Relaxed structures: LaSnO2Br

The La and Sn atoms of LaSnO2Br were arranged in different patterns on the sites that they share. All patterns used one cell of 15 atoms with 6 of these sites, and the atoms and the lattice relaxed.

LaSnO2Br (I4mm), relaxed in PBEsol (VASP):
{"group": "I4mm", "cell": {"a": 4.018, "c": 12.236}, "sites": [["Br", "2a", 0, 0, 0.3162], ["La", "2a", 0, 0, 0.6863], ["O", "4b", 0, 0.5, 0.0871], ["Sn", "2a", 0, 0, 0.9997]]}

LaSnO2Br (Fmm2), relaxed in r2SCAN (VASP):
{"group": "Fmm2", "cell": {"a": 5.69, "b": 17.14, "c": 12.258}, "sites": [["Br", "4a", 0, 0, 0.3316], ["Br", "8c", 0, 0.1664, 0.8417], ["La", "4a", 0, 0, 0.6903], ["La", "8c", 0, 0.1618, 0.4759], ["O", "8b", 0.25, 0.25, 0.0693], ["O", "16e", 0.2454, 0.083, 0.0867], ["Sn", "4a", 0, 0, 0.0025], ["Sn", "8c", 0, 0.1712, 0.163]]}

LaSnO2Br (Cm), relaxed in r2SCAN (VASP):
{"group": "Cm", "cell": {"a": 13.187, "b": 5.709, "c": 10.642, "beta": 127.18}, "sites": [["Br", "2a", 0.036, 0, 0.7104], ["Br", "2a", 0.1665, 0.5, 0.9862], ["Br", "2a", 0.3128, 0, 0.2906], ["La", "2a", 0.0069, 0, 0.9964], ["La", "2a", 0.1468, 0.5, 0.6669], ["La", "2a", 0.3344, 0, 0.0135], ["O", "4b", 0.0096, 0.2511, 0.1724], ["O", "4b", 0.1548, 0.2443, 0.4995], ["O", "4b", 0.3273, 0.2513, 0.8312], ["Sn", "2a", 0.1717, 0.5, 0.343], ["Sn", "2a", 0.3169, 0, 0.654], ["Sn", "2a", 0.4957, 0.5, 0.3329]]}
